Relaxed structures: F-43m ZnSe(110) on R-3m Ca2PI(10-11)

6 cells of ZnSe(110) on 4 of Ca2PI(10-11), with [1-10] along [01-1-1]; the film is strained by −0.1% and −5.0% in the plane and +2.0% along its normal. The learned potential PET-MAD placed the film on the substrate, for up to three pairs of terminations. DFT then relaxed up to 6 Å on each side of the interface, with the rest of the substrate held and the rest of the film rigid, and the same atoms of each slab alone.

The interface (40 Ca, 20 I, 20 P, 60 Se and 60 Zn atoms), relaxed in r2SCAN+rVV10:
200
Lattice="-2.1445 7.4832 0 -15.0115 -7.4832 0 0 0 51.84" pbc="T T F"
I -12.892 -6.24 6.577
I -6.458 1.243 6.577
Ca -14.862 -3.994 7.671
Ca -10.878 -4.022 7.694
Ca -8.428 3.489 7.671
Ca -4.444 3.461 7.694
P -8.587 -2.61 8.408
P -2.153 4.873 8.408
P -12.86 -2.386 8.535
P -6.426 5.097 8.535
Ca -15.063 -0.829 9.318
Ca -6.485 -0.829 9.318
Ca -10.664 -0.936 9.47
Ca -2.085 -0.935 9.47
I -15.031 -5.921 10.276
I -12.846 1.549 10.28
I -4.268 1.549 10.28
I -8.597 1.562 10.276
Ca -8.563 -3.461 11.121
Ca -2.129 4.022 11.121
Ca -12.882 -3.417 11.169
Ca -6.449 4.066 11.169
P -10.708 -1.854 12.129
P -15.028 -1.82 12.087
P -6.45 -1.82 12.087
P -4.274 5.63 12.129
Ca -12.867 -0.251 13.091
Ca -8.578 -0.251 13.091
Ca -4.289 -0.251 13.091
Ca -2.144 7.232 13.091
I -12.867 -5.278 13.934
I -10.722 2.205 13.934
I -6.434 2.205 13.934
I -2.144 2.205 13.934
Ca -15.011 -2.822 14.778
Ca -10.723 -2.822 14.778
Ca -6.434 -2.822 14.778
Ca -4.289 4.662 14.778
P -12.867 -1.229 15.766
P -8.578 -1.229 15.766
P -4.289 -1.229 15.766
P -2.144 6.254 15.766
Ca -15.011 0.363 16.754
Ca -10.723 0.363 16.754
Ca -6.434 0.363 16.754
Ca -2.144 0.363 16.754
I -15.011 -4.663 17.598
I -10.723 -4.663 17.598
I -8.578 2.82 17.598
I -4.289 2.82 17.598
Ca -12.867 -2.207 18.441
Ca -8.578 -2.207 18.441
Ca -6.434 5.276 18.441
Ca -2.144 5.276 18.441
P -15.004 -0.649 19.397
P -10.705 -0.622 19.407
P -2.167 -0.62 19.426
P -6.438 -0.596 19.471
Ca -14.987 -6.559 20.384
Ca -12.831 0.947 20.395
Ca -8.615 1.022 20.451
Ca -4.316 0.979 20.471
I -8.565 -4.03 21.02
I -12.786 -4.112 21.221
I -2.172 3.402 21.311
I -6.46 3.471 21.547
Ca -14.992 -1.727 22.041
Ca -10.652 -1.635 22.051
Ca -4.331 5.899 22.081
Ca -6.515 -1.546 22.172
P -12.888 -0.158 22.985
P -2.104 7.332 23.003
P -8.672 0.122 23.151
P -4.281 0.052 23.197
Ca -12.839 -6.119 23.828
Ca -1.959 1.449 23.91
Ca -6.51 1.374 24.216
Ca -10.975 0.934 24.511
I -8.949 -3.407 24.649
I -14.708 -3.772 24.761
Se -2.764 4.412 26.546
Se -11.283 -5.567 26.59
Se -12.054 -1.691 26.615
Se -6.736 -0.583 26.648
Se -7.801 3.157 26.573
Se -1.591 0.696 26.738
Zn -7.604 -2.829 26.791
Zn -13.02 -3.87 26.868
Zn -13.868 -0.33 27.208
Zn -8.435 0.948 27.197
Zn -4.394 5.966 27.212
Zn -3.26 2.255 27.351
Zn -1.47 4.618 28.632
Zn -12.161 2.226 28.692
Zn -15.268 -6.497 28.753
Se -14.464 -4.242 28.789
Se -9.038 -3.069 28.77
Zn -10.97 -1.592 28.751
Se -15.588 -0.623 28.817
Zn -5.726 -0.372 28.807
Se -10.197 0.714 28.791
Zn -6.789 3.396 28.757
Se -3.812 -1.845 28.939
Se -4.899 1.886 28.978
Se -11.255 -5.564 30.799
Se -12.294 -1.81 30.817
Se -1.565 0.673 30.82
Se -8.046 3.164 30.845
Se -2.643 4.411 30.807
Zn -13.166 -4.052 30.854
Zn -7.821 -2.85 30.853
Se -7.008 -0.588 30.866
Zn -14.237 -0.345 30.854
Zn -8.901 0.926 30.857
Zn -3.472 2.164 30.919
Zn -4.547 5.899 30.901
Se -14.483 -4.317 32.886
Se -9.122 -3.07 32.886
Se -3.76 -1.823 32.886
Zn -11.03 -1.572 32.886
Se -15.555 -0.576 32.886
Zn -5.669 -0.325 32.886
Se -10.194 0.671 32.886
Zn -0.308 0.923 32.886
Se -4.833 1.919 32.886
Zn -12.102 2.17 32.886
Zn -6.741 3.417 32.886
Zn -1.38 4.664 32.886
Se -11.266 -5.565 34.922
Zn -13.175 -4.066 34.922
Zn -7.814 -2.819 34.922
Se -12.338 -1.823 34.922
Se -6.977 -0.576 34.922
Zn -14.247 -0.324 34.922
Se -1.616 0.671 34.922
Zn -8.886 0.923 34.922
Zn -3.524 2.17 34.922
Se -8.05 3.166 34.922
Se -2.688 4.413 34.922
Zn -4.597 5.911 34.922
Se -14.483 -4.317 36.959
Se -9.122 -3.07 36.959
Se -3.76 -1.823 36.959
Zn -11.03 -1.572 36.959
Se -15.555 -0.576 36.959
Zn -5.669 -0.325 36.959
Se -10.194 0.671 36.959
Zn -0.308 0.923 36.959
Se -4.833 1.919 36.959
Zn -12.102 2.17 36.959
Zn -6.741 3.417 36.959
Zn -1.38 4.664 36.959
Se -11.266 -5.565 38.995
Zn -13.175 -4.066 38.995
Zn -7.814 -2.819 38.995
Se -12.338 -1.823 38.995
Se -6.977 -0.576 38.995
Zn -14.247 -0.324 38.995
Se -1.616 0.671 38.995
Zn -8.886 0.923 38.995
Zn -3.524 2.17 38.995
Se -8.05 3.166 38.995
Se -2.688 4.413 38.995
Zn -4.597 5.911 38.995
Zn -11.014 -1.576 40.998
Zn -5.653 -0.328 40.998
Zn -0.292 0.919 40.998
Zn -12.087 2.166 40.998
Zn -6.726 3.413 40.998
Zn -1.364 4.66 40.998
Se -14.462 -4.316 41.051
Se -9.101 -3.069 41.051
Se -3.74 -1.822 41.051
Se -15.535 -0.575 41.051
Se -10.173 0.672 41.051
Se -4.812 1.92 41.051
Se -11.273 -5.561 43.024
Se -12.345 -1.82 43.024
Se -6.984 -0.572 43.024
Se -1.623 0.675 43.024
Se -8.056 3.169 43.024
Se -2.695 4.417 43.024
Zn -13.199 -4.064 43.157
Zn -7.838 -2.817 43.157
Zn -14.272 -0.322 43.157
Zn -8.91 0.925 43.157
Zn -3.549 2.172 43.157
Zn -4.621 5.914 43.157
Zn -14.91 -6.487 44.624
Zn -15.983 -2.745 44.624
Zn -10.621 -1.498 44.624
Zn -5.26 -0.251 44.624
Zn -11.694 2.243 44.624
Zn -6.332 3.491 44.624
Se -14.342 -4.302 45.284
Se -8.981 -3.054 45.284
Se -15.414 -0.56 45.284
Se -10.053 0.687 45.284
Se -4.692 1.934 45.284
Se -5.764 5.676 45.284

The slab of R-3m Ca2PI(10-11) alone (40 Ca, 20 I and 20 P atoms), relaxed in r2SCAN+rVV10:
80
Lattice="-2.1445 7.4832 0 -15.0115 -7.4832 0 0 0 32" pbc="T T F"
I -12.892 -6.24 6.82
I -6.458 1.243 6.82
Ca -14.862 -3.994 7.914
Ca -10.878 -4.022 7.937
Ca -8.428 3.489 7.914
Ca -4.444 3.461 7.937
P -8.587 -2.61 8.65
P -2.153 4.873 8.65
P -12.86 -2.386 8.778
P -6.426 5.097 8.778
Ca -15.063 -0.829 9.56
Ca -6.485 -0.829 9.56
Ca -10.664 -0.936 9.713
Ca -2.085 -0.935 9.713
I -15.031 -5.921 10.519
I -12.846 1.549 10.522
I -4.268 1.549 10.522
I -8.597 1.562 10.519
Ca -8.563 -3.461 11.364
Ca -12.882 -3.417 11.412
Ca -2.129 4.022 11.364
Ca -6.449 4.066 11.412
P -15.028 -1.82 12.33
P -6.45 -1.82 12.33
P -10.708 -1.854 12.371
P -4.274 5.63 12.371
Ca -12.867 -0.251 13.334
Ca -8.578 -0.251 13.334
Ca -4.289 -0.251 13.334
Ca -2.144 7.232 13.334
I -12.867 -5.278 14.177
I -10.722 2.205 14.177
I -6.434 2.205 14.177
I -2.144 2.205 14.177
Ca -15.011 -2.822 15.02
Ca -10.723 -2.822 15.02
Ca -6.434 -2.822 15.02
Ca -4.289 4.662 15.02
P -12.867 -1.229 16.009
P -8.578 -1.229 16.009
P -4.289 -1.229 16.009
P -2.144 6.254 16.009
Ca -15.011 0.363 16.997
Ca -10.723 0.363 16.997
Ca -6.434 0.363 16.997
Ca -2.144 0.363 16.997
I -15.011 -4.663 17.84
I -10.723 -4.663 17.84
I -8.578 2.82 17.84
I -4.289 2.82 17.84
Ca -12.867 -2.207 18.683
Ca -8.578 -2.207 18.683
Ca -6.434 5.276 18.683
Ca -2.144 5.276 18.683
P -10.737 -0.604 19.646
P -2.159 -0.605 19.646
P -14.997 -0.639 19.688
P -6.418 -0.636 19.687
Ca -14.997 -6.525 20.601
Ca -12.884 1.005 20.648
Ca -8.563 0.96 20.6
Ca -4.303 1.009 20.648
I -12.846 -4.016 21.499
I -8.61 -4.006 21.492
I -6.414 3.468 21.501
I -2.179 3.471 21.489
Ca -10.781 -1.513 22.306
Ca -4.348 5.968 22.305
Ca -14.96 -1.624 22.467
Ca -6.381 -1.619 22.466
P -8.589 -0.061 23.245
P -2.155 7.418 23.246
P -12.864 0.16 23.369
P -4.284 0.161 23.37
Ca -13.019 -5.938 24.098
Ca -6.585 1.546 24.099
Ca -10.572 1.577 24.079
Ca -1.993 1.574 24.081
I -14.988 -3.69 25.179
I -8.557 3.792 25.18

The strained slab of F-43m ZnSe(110) alone (60 Se and 60 Zn atoms), relaxed in r2SCAN+rVV10:
120
Lattice="-2.1445 7.4832 0 -15.0115 -7.4832 0 0 0 32" pbc="T T F"
Se -12.192 -1.817 6.656
Se -6.831 -0.569 6.655
Se -1.469 0.677 6.655
Se -13.264 1.925 6.655
Se -7.904 3.172 6.654
Se -2.542 4.418 6.656
Zn -12.759 -4.002 7.316
Zn -7.398 -2.755 7.316
Zn -13.831 -0.261 7.317
Zn -8.471 0.987 7.317
Zn -3.11 2.233 7.317
Zn -4.182 5.975 7.317
Zn -11.049 -1.58 8.783
Zn -5.687 -0.332 8.782
Zn -0.327 0.915 8.783
Zn -12.121 2.162 8.783
Zn -6.761 3.409 8.783
Zn -1.399 4.656 8.784
Se -14.483 -4.324 8.918
Se -9.122 -3.077 8.918
Se -3.762 -1.83 8.918
Se -15.557 -0.582 8.918
Se -10.195 0.665 8.918
Se -4.833 1.912 8.918
Se -11.24 -5.574 10.891
Zn -13.153 -4.081 10.943
Zn -7.792 -2.833 10.943
Se -12.312 -1.832 10.89
Se -6.95 -0.585 10.89
Zn -14.226 -0.339 10.943
Se -1.59 0.662 10.891
Zn -8.864 0.908 10.943
Zn -3.504 2.156 10.943
Se -8.023 3.157 10.89
Se -2.662 4.404 10.891
Zn -4.576 5.897 10.943
Se -14.48 -4.328 12.948
Se -9.119 -3.081 12.948
Se -3.758 -1.834 12.948
Zn -11.027 -1.583 12.947
Se -15.552 -0.587 12.948
Zn -5.666 -0.335 12.947
Se -10.191 0.661 12.948
Zn -0.305 0.912 12.947
Se -4.83 1.908 12.948
Zn -12.1 2.159 12.947
Zn -6.738 3.406 12.947
Zn -1.377 4.653 12.947
Se -11.263 -5.575 14.984
Zn -13.172 -4.077 14.984
Zn -7.811 -2.83 14.984
Se -12.336 -1.834 14.984
Se -6.974 -0.587 14.984
Zn -14.244 -0.335 14.984
Se -1.613 0.661 14.984
Zn -8.883 0.912 14.984
Zn -3.522 2.159 14.984
Se -8.047 3.155 14.984
Se -2.685 4.402 14.984
Zn -4.594 5.901 14.984
Se -14.48 -4.328 17.02
Se -9.119 -3.081 17.02
Se -3.758 -1.834 17.02
Zn -11.027 -1.583 17.02
Se -15.552 -0.587 17.02
Zn -5.666 -0.335 17.02
Se -10.191 0.661 17.02
Zn -0.305 0.912 17.02
Se -4.83 1.908 17.02
Zn -12.1 2.159 17.02
Zn -6.738 3.406 17.02
Zn -1.377 4.653 17.02
Se -11.263 -5.575 19.057
Zn -13.172 -4.077 19.056
Zn -7.811 -2.83 19.056
Se -12.336 -1.834 19.057
Se -6.974 -0.587 19.057
Zn -14.244 -0.335 19.056
Se -1.613 0.661 19.057
Zn -8.883 0.912 19.056
Zn -3.522 2.159 19.056
Se -8.047 3.155 19.057
Se -2.685 4.402 19.057
Zn -4.594 5.901 19.056
Se -14.459 -4.327 21.113
Se -9.098 -3.08 21.113
Se -3.737 -1.833 21.113
Zn -11.012 -1.586 21.06
Se -15.532 -0.586 21.113
Zn -5.65 -0.339 21.06
Se -10.171 0.662 21.113
Zn -0.289 0.908 21.06
Se -4.809 1.909 21.113
Zn -12.084 2.155 21.06
Zn -6.723 3.402 21.06
Zn -1.361 4.65 21.06
Se -11.271 -5.572 23.085
Se -12.343 -1.83 23.085
Se -6.981 -0.583 23.085
Se -1.62 0.664 23.085
Se -8.054 3.158 23.085
Se -2.692 4.406 23.085
Zn -13.196 -4.075 23.219
Zn -7.835 -2.828 23.219
Zn -14.269 -0.333 23.219
Zn -8.908 0.914 23.219
Zn -3.546 2.161 23.219
Zn -4.618 5.903 23.219
Zn -14.908 -6.498 24.685
Zn -15.98 -2.756 24.685
Zn -10.619 -1.509 24.685
Zn -5.257 -0.262 24.685
Zn -11.691 2.233 24.685
Zn -6.33 3.48 24.685
Se -14.339 -4.312 25.346
Se -8.978 -3.065 25.346
Se -15.412 -0.571 25.346
Se -10.05 0.676 25.346
Se -4.689 1.924 25.346
Se -5.761 5.665 25.346
